Relaxed point defects in Cs2In4O7 (P-31m)

Each is one defect in a periodic cell, named by the atoms that it adds and removes. Nearby atoms may have rearranged, and its site needn't be the most stable one. Unless it was free, the lattice is the bulk crystal's, which may come from another functional.

In in place of one O atom (Cs12In25O41, charge +1), loosely relaxed in r2SCAN:
78
Lattice="8.593 4.9612 0 0 9.9224 0 0 0 14.935" pbc="T T T"
O 2.839 4.991 0.042
Cs 0.045 6.719 0.013
O 5.681 9.996 0.017
Cs 2.768 1.873 0.109
Cs 5.671 3.291 0.073
Cs 8.405 8.465 0.127
Cs 5.502 6.677 0.171
In 8.47 5.132 2.047
In 2.802 5.039 2.106
In 5.662 10.001 2.095
O 1.785 6.799 2.515
O 4.642 11.755 2.538
O 1.78 3.291 2.587
O 4.826 5.031 2.586
O 4.65 8.245 2.567
O 1.906 10.007 2.566
O 7.69 10.007 2.568
O 7.542 13.254 2.586
O 7.476 6.849 2.655
In 2.797 8.337 3.719
In 8.545 11.651 3.737
In 2.803 1.719 3.754
In 5.67 3.372 3.753
In 5.648 6.698 3.803
In 8.529 8.365 3.797
O 0.964 1.831 4.946
O 3.792 6.772 4.943
O 0.984 8.202 4.921
O 3.647 9.984 4.924
O 6.69 11.739 4.924
O 3.844 3.232 4.951
O 0.803 5.046 4.957
O 6.492 5.024 4.956
O 6.683 8.241 4.994
In 8.545 5.005 5.24
In 2.835 4.983 5.414
In 5.67 9.994 5.422
O 0.062 9.825 7.294
Cs 2.85 1.665 7.447
Cs 2.844 8.264 7.418
Cs 5.726 13.225 7.443
O 2.931 4.849 7.466
Cs 5.688 6.631 7.46
Cs 8.569 8.289 7.455
O 5.679 9.984 7.49
Cs 8.584 11.583 7.45
In 8.525 5.063 9.237
In 2.959 4.804 9.523
In 5.746 9.885 9.547
O 1.933 6.559 9.922
O 7.574 6.709 9.985
O 4.801 8.077 9.988
O 7.784 9.811 9.995
O 1.898 3.077 10.056
O 4.987 4.852 10.06
O 4.744 11.631 10.08
O 1.794 9.803 10.256
O 7.796 13.271 10.276
In 0.112 6.351 11.185
In 3.039 8.036 11.16
In 0.03 3.183 11.262
In 5.822 6.521 11.273
In 2.896 11.528 11.303
In 5.761 13.175 11.307
In 0.356 9.338 11.88
O 3.736 9.821 12.332
O 0.862 4.771 12.45
O 4.024 6.598 12.439
O 1.36 7.59 12.414
O 6.762 8.127 12.442
O 6.826 11.604 12.364
O 0.957 1.651 12.51
O 3.909 3.161 12.477
O 6.68 4.954 12.54
In 2.871 4.945 12.916
In 5.747 9.892 12.886
In 8.347 5.336 14.122
Cs 2.872 8.476 14.871

In in place of one O atom (Cs12In25O41, charge +3), loosely relaxed in r2SCAN:
78
Lattice="8.593 4.9612 0 0 9.9224 0 0 0 14.935" pbc="T T T"
Cs 0.096 3.402 0.024
Cs 5.734 6.766 0.038
O 5.749 9.949 0.004
Cs 2.985 11.515 0.004
O 2.884 4.969 0.067
Cs 2.837 8.144 0.095
Cs 5.631 3.428 0.181
Cs 8.462 11.577 0.185
In 2.833 4.94 2.131
In 5.699 9.895 2.082
In 0.168 0.311 2.301
O 7.431 6.842 2.366
O 2.192 9.855 2.368
O 1.822 3.164 2.517
O 4.853 4.939 2.599
O 1.811 6.687 2.584
O 4.691 8.151 2.555
O 7.726 9.986 2.57
O 4.774 11.702 2.557
O 7.759 13.462 2.963
In 5.686 6.61 3.749
In 8.538 8.274 3.677
In 2.884 11.541 3.674
In 5.667 3.318 3.819
In 0.021 6.576 3.823
In 2.86 8.238 3.753
O 0.777 1.362 4.328
O 6.729 8.173 4.905
O 3.696 9.928 4.903
O 3.776 3.153 4.962
O 0.833 4.855 4.96
O 3.857 6.707 4.964
O 6.746 11.705 4.979
O 6.36 4.969 5.065
O 1.104 8.003 5.07
In 8.395 14.563 5.142
In 5.722 9.932 5.408
In 2.858 4.961 5.461
O 0.167 0.347 7.054
Cs 2.845 1.672 7.4
Cs 5.689 6.604 7.431
Cs 2.89 8.276 7.42
Cs 8.55 8.265 7.385
Cs 0.024 6.553 7.527
O 5.718 9.923 7.481
Cs 5.681 13.188 7.517
O 2.848 4.949 7.551
In 8.57 14.848 8.925
In 5.718 9.916 9.537
In 2.859 4.964 9.605
O 7.69 6.487 10.133
O 4.708 8.16 10.056
O 1.767 9.906 10.132
O 7.749 9.925 10.061
O 4.708 11.678 10.06
O 7.694 13.334 10.115
O 1.842 3.202 10.154
O 4.896 4.948 10.151
O 1.83 6.722 10.154
In 2.879 1.672 11.267
In 5.688 3.3 11.302
In 0.003 6.586 11.304
In 5.7 6.624 11.267
In 2.882 8.251 11.272
In 8.591 8.298 11.265
In 8.592 4.969 11.501
O 3.872 6.712 12.447
O 6.742 8.172 12.368
O 3.699 9.924 12.369
O 6.741 11.695 12.385
O 3.872 3.203 12.48
O 0.828 4.968 12.481
O 0.918 1.598 12.582
O 6.762 4.968 12.6
O 0.902 8.344 12.606
In 5.729 9.931 12.889
In 2.859 4.965 12.963
In 8.587 4.974 14.142

In in place of one O atom (Cs12In25O41, charge +5), loosely relaxed in r2SCAN:
78
Lattice="8.593 4.9612 0 0 9.9224 0 0 0 14.935" pbc="T T T"
Cs 0.174 3.433 0.027
Cs 5.764 6.864 0.003
O 5.754 9.954 -0.001
O 2.891 4.966 0.069
Cs 2.793 8.063 0.081
Cs 5.575 3.523 0.174
Cs 8.368 11.607 0.192
In 2.832 4.929 2.135
In 5.698 9.897 2.072
In 0.19 0.323 2.313
O 7.437 6.838 2.328
O 2.204 9.833 2.333
O 1.829 3.145 2.528
O 4.849 4.931 2.619
O 1.806 6.67 2.588
O 4.698 8.144 2.554
O 7.721 9.972 2.577
O 4.775 11.702 2.55
O 7.768 13.473 2.965
In 5.681 6.591 3.747
In 2.858 8.213 3.747
In 8.548 8.267 3.672
In 2.894 11.538 3.678
In 5.663 3.307 3.823
In 0.02 6.555 3.82
O 0.765 1.314 4.28
O 0.846 4.832 4.945
O 6.738 8.151 4.875
O 3.701 9.907 4.867
O 3.777 3.139 4.967
O 3.854 6.697 4.957
O 6.742 11.686 4.96
O 6.357 4.959 5.063
O 1.101 7.975 5.05
In 8.385 14.528 5.155
In 5.725 9.909 5.406
In 2.866 4.949 5.483
O 0.246 0.311 7.035
Cs 0.031 3.291 7.4
Cs 5.701 6.657 7.436
Cs 2.849 8.221 7.433
Cs 2.899 11.533 7.428
Cs 5.661 3.324 7.532
O 5.722 9.884 7.468
Cs 8.558 11.499 7.535
O 2.865 4.953 7.572
In 8.559 14.855 8.902
In 5.719 9.919 9.529
In 2.853 4.978 9.624
O 4.702 8.167 10.044
O 7.686 6.496 10.129
O 1.756 9.917 10.147
O 7.746 9.939 10.061
O 4.712 11.68 10.053
O 7.689 13.35 10.126
O 1.834 3.207 10.181
O 4.898 4.959 10.183
O 1.82 6.741 10.185
In 2.89 1.674 11.259
In 5.682 3.294 11.297
In 5.693 6.652 11.262
In 2.894 8.27 11.266
In 8.578 8.322 11.267
In 8.582 11.552 11.309
In 8.583 4.981 11.46
O 3.869 6.726 12.449
O 6.736 8.191 12.357
O 3.694 9.933 12.367
O 6.74 11.715 12.392
O 3.867 3.21 12.476
O 0.824 4.983 12.484
O 0.879 1.57 12.656
O 6.809 4.991 12.678
O 0.857 8.411 12.693
In 5.725 9.952 12.881
In 2.857 4.974 12.956
In 8.586 5.006 14.071
Cs 3.031 11.463 14.925

In in place of one O atom (Cs12In25O41, charge -1), loosely relaxed in r2SCAN:
78
Lattice="8.593 4.9612 0 0 9.9224 0 0 0 14.935" pbc="T T T"
Cs 5.657 6.617 0.046
Cs 8.525 8.309 0.031
O 5.637 9.916 -0.001
Cs 0.016 6.683 0.097
In 8.214 5.011 1.951
In 2.877 5.012 2.07
In 5.684 9.903 2.092
In 2.157 9.586 2.182
O 7.448 6.894 2.463
O 7.747 9.948 2.538
O 7.441 13.011 2.478
O 1.928 3.22 2.582
O 4.894 4.962 2.592
O 1.934 6.822 2.593
O 4.71 11.675 2.624
O 4.784 8.144 2.756
In 0.026 3.325 3.712
In 0.017 6.653 3.719
In 5.814 6.594 3.804
In 5.752 13.215 3.763
In 2.969 11.627 3.951
In 3.086 8.14 4.172
O 6.662 4.939 4.891
O 0.863 4.993 4.868
O 1.073 1.869 4.995
O 1.09 8.069 5.041
O 6.844 8.147 5.014
O 6.806 11.695 4.968
O 3.974 3.214 5.052
O 4.021 6.577 5.142
O 3.812 9.931 5.225
In 0.131 9.931 5.306
In 2.835 4.894 5.452
In 5.867 9.918 5.478
O 0.032 9.938 7.412
Cs 5.769 13.226 7.439
Cs 0.037 3.312 7.505
O 2.726 4.925 7.496
Cs 0.028 6.609 7.463
Cs 5.793 6.601 7.473
O 5.931 9.922 7.535
Cs 2.889 11.585 7.546
Cs 2.899 8.25 7.593
In 2.846 4.968 9.545
In 8.572 4.953 9.47
In 5.749 9.938 9.566
O 4.882 4.952 9.908
O 1.801 6.721 9.978
O 7.585 6.708 10.019
O 4.711 8.172 9.962
O 2.013 9.937 9.953
O 4.694 11.686 9.974
O 7.563 13.125 9.983
O 1.829 3.226 10.058
O 7.755 9.917 10.084
In 5.693 3.31 11.139
In 5.695 6.613 11.134
In 2.834 8.279 11.085
In 2.843 1.653 11.158
In 8.574 8.266 11.234
In 8.571 11.59 11.207
O 3.806 6.663 12.237
O 6.445 4.965 12.29
O 0.969 8.247 12.306
O 3.755 9.92 12.268
O 0.996 1.728 12.382
O 3.853 3.191 12.365
O 0.799 4.982 12.434
O 6.708 8.142 12.396
O 6.725 11.713 12.389
In 8.448 4.991 12.8
In 2.83 4.928 12.851
In 5.771 9.937 12.867
Cs 2.894 8.212 14.386
Cs 2.813 1.723 14.702
O 8.026 5.035 14.796
Cs 5.685 3.29 14.913
O 2.858 5.009 14.924

In in place of one O atom (Cs12In25O41, charge +4, atomic moments summing to 0.8 μB), loosely relaxed in r2SCAN:
78
Lattice="8.593 4.9612 0 0 9.9224 0 0 0 14.935" pbc="T T T"
Cs 0.153 3.426 0.035
Cs 5.751 6.832 0.018
O 5.748 9.95 0.003
Cs 3.022 11.483 0.003
O 2.882 4.958 0.071
Cs 2.818 8.088 0.103
Cs 5.597 3.494 0.191
Cs 8.399 11.599 0.197
In 2.83 4.933 2.135
In 5.699 9.895 2.08
In 0.183 0.321 2.321
O 7.433 6.834 2.332
O 2.196 9.84 2.336
O 1.824 3.148 2.52
O 4.771 11.701 2.548
O 4.847 4.935 2.609
O 1.81 6.679 2.58
O 4.694 8.147 2.552
O 7.726 9.973 2.566
O 7.759 13.463 2.93
In 5.681 6.598 3.744
In 8.545 8.273 3.674
In 2.893 11.541 3.674
In 5.666 3.312 3.815
In 0.023 6.565 3.812
In 2.86 8.222 3.75
O 0.77 1.334 4.3
O 6.736 8.16 4.883
O 3.701 9.917 4.878
O 3.777 3.146 4.965
O 0.841 4.845 4.951
O 3.857 6.701 4.963
O 6.746 11.697 4.958
O 6.364 4.964 5.056
O 1.1 7.992 5.05
In 8.39 14.543 5.153
In 5.728 9.922 5.402
In 2.862 4.955 5.472
O 0.211 0.318 7.044
Cs 0.029 3.297 7.391
Cs 5.714 6.663 7.417
Cs 2.858 8.214 7.43
Cs 2.893 11.525 7.4
Cs 5.647 3.316 7.519
O 5.728 9.913 7.47
Cs 8.549 11.5 7.512
O 2.853 4.946 7.566
In 8.561 14.851 8.912
In 5.72 9.919 9.527
In 2.851 4.971 9.619
O 4.704 8.167 10.05
O 7.687 6.491 10.135
O 1.757 9.912 10.145
O 7.748 9.933 10.061
O 4.709 11.679 10.056
O 7.689 13.344 10.124
O 1.833 3.201 10.181
O 4.896 4.955 10.181
O 1.823 6.736 10.181
In 2.889 1.672 11.264
In 5.68 3.293 11.302
In 5.692 6.645 11.264
In 2.892 8.263 11.274
In 8.58 8.317 11.27
In 8.586 11.547 11.308
In 8.583 4.974 11.471
O 6.738 8.183 12.361
O 3.696 9.931 12.368
O 6.741 11.707 12.388
O 3.868 3.205 12.479
O 0.826 4.978 12.484
O 3.871 6.722 12.452
O 0.888 1.566 12.649
O 6.804 4.983 12.669
O 0.872 8.395 12.677
In 5.727 9.945 12.89
In 2.86 4.97 12.967
In 0.001 0.036 14.084

In in place of one Cs atom (Cs11In25O42, charge +2), loosely relaxed in r2SCAN:
78
Lattice="8.593 4.9612 0 0 9.9224 0 0 0 14.935" pbc="T T T"
O 0.005 0.018 0.007
Cs 6.086 6.628 0.071
Cs 3.032 8.264 0.087
Cs 8.582 11.822 0.12
Cs 2.527 1.685 0.164
In 2.657 4.885 1.994
In 5.957 9.835 2.007
In 0.011 9.91 2.081
O 4.734 4.911 2.407
O 4.798 11.529 2.425
O 1.866 6.718 2.484
O 4.789 8.182 2.476
O 2.034 9.866 2.542
O 7.918 9.903 2.542
O 1.883 3.102 2.602
O 7.568 6.67 2.562
O 7.576 13.124 2.55
In 0.023 3.248 3.71
In 5.712 6.573 3.685
In 2.891 8.24 3.709
In 2.903 11.496 3.74
In 5.711 13.183 3.652
In 0.023 6.601 3.755
O 1.017 1.701 4.917
O 3.919 3.149 4.89
O 0.886 4.931 4.902
O 6.542 4.924 4.875
O 3.895 6.69 4.873
O 1.03 8.144 4.913
O 6.742 8.154 4.885
O 3.699 9.877 4.926
O 6.735 11.642 4.892
In 2.907 4.92 5.351
In 5.721 9.896 5.377
In 8.577 14.849 5.379
Cs 8.578 8.279 7.291
O 2.879 4.98 7.437
Cs 0.011 6.622 7.429
Cs 5.718 6.605 7.424
Cs 2.849 8.273 7.43
Cs 5.718 13.218 7.384
Cs 2.83 1.678 7.49
O 0.095 9.898 7.464
O 5.628 9.87 7.46
In 2.871 5.018 9.482
In 8.515 4.987 9.5
In 5.694 10 9.496
O 7.504 6.757 9.949
O 7.73 10.017 9.938
O 1.884 3.25 10.041
O 4.866 5.027 10.047
O 7.531 13.157 9.982
O 1.877 6.743 10.12
O 4.655 11.707 10.075
O 4.721 8.311 10.269
O 1.799 10.054 10.419
In 8.557 8.314 10.912
In 5.708 3.37 11.19
In 5.712 6.639 11.248
In 8.545 11.674 11.176
In 2.866 1.758 11.325
In 2.832 8.325 11.341
O 0.723 4.982 12.328
O 6.631 5.02 12.343
O 3.854 3.314 12.436
O 6.899 8.257 12.403
O 6.7 11.724 12.373
O 3.871 6.724 12.539
O 0.989 8.173 12.47
O 3.694 10.024 12.592
O 0.823 2.097 12.663
In 5.74 9.959 12.834
In 0.056 0.076 12.887
In 2.767 5.016 12.869
In 8.542 8.757 13.904
O 1.911 4.576 14.81
O 6.653 9.572 14.794
Cs 5.558 3.286 14.892

In in place of one Cs atom (Cs11In25O42, charge +1, atomic moments summing to 0.7 μB), loosely relaxed in r2SCAN:
78
Lattice="8.593 4.9612 0 0 9.9224 0 0 0 14.935" pbc="T T T"
O 2.833 4.99 0.001
Cs 2.923 8.354 0.032
Cs 5.662 13.158 0
O 8.573 14.802 0.007
Cs 5.88 6.613 0.143
Cs 2.489 1.866 0.174
Cs 0.057 6.525 0.173
In 5.803 9.875 2.01
In 2.875 4.998 2.065
In 0.002 9.896 2.075
O 4.902 4.947 2.546
O 4.74 8.167 2.54
O 4.742 11.612 2.506
O 1.928 3.244 2.625
O 1.861 6.736 2.565
O 7.593 6.674 2.577
O 2.028 9.921 2.552
O 7.777 9.937 2.588
O 7.589 13.11 2.565
In 0.022 3.299 3.67
In 2.881 8.273 3.738
In 5.737 13.21 3.725
In 0.014 6.616 3.778
In 5.743 6.6 3.756
In 2.896 11.561 3.754
O 1.026 1.754 4.919
O 3.913 3.187 4.944
O 6.568 4.947 4.94
O 0.847 4.954 4.934
O 3.885 6.709 4.921
O 6.763 8.164 4.915
O 3.707 9.913 4.945
O 6.746 11.681 4.947
O 1.035 8.17 4.953
In 2.878 4.944 5.378
In 0.006 9.924 5.386
In 5.74 9.915 5.373
Cs 0.005 3.321 7.264
Cs 5.726 3.327 7.418
O 2.855 4.989 7.449
Cs 5.716 6.617 7.443
Cs 2.864 8.276 7.438
O 0.007 0.009 7.457
Cs 2.862 1.661 7.463
Cs 0.013 6.608 7.456
O 5.7 9.902 7.451
In 2.868 4.986 9.489
In 8.557 4.953 9.494
In 5.701 9.975 9.489
O 7.497 6.709 9.931
O 7.746 10.002 9.941
O 1.876 3.199 9.96
O 4.872 4.982 10.007
O 4.674 11.688 10.049
O 7.553 13.14 10.02
O 1.839 6.686 10.105
O 4.72 8.249 10.122
O 1.949 9.975 10.118
In 8.564 8.283 10.848
In 2.831 1.702 11.244
In 5.698 3.335 11.191
In 5.694 6.619 11.193
In 2.832 8.304 11.242
In 8.552 11.61 11.217
O 6.802 8.295 12.326
O 0.798 1.902 12.439
O 3.832 3.256 12.38
O 0.796 4.873 12.424
O 6.542 5.005 12.372
O 3.883 6.771 12.412
O 0.988 8.168 12.407
O 6.705 11.695 12.376
O 3.606 9.996 12.481
In 8.55 4.936 12.902
In 2.882 5.026 12.9
In 5.625 9.999 12.864
In 8.388 8.426 13.78
O 6.116 9.696 14.857
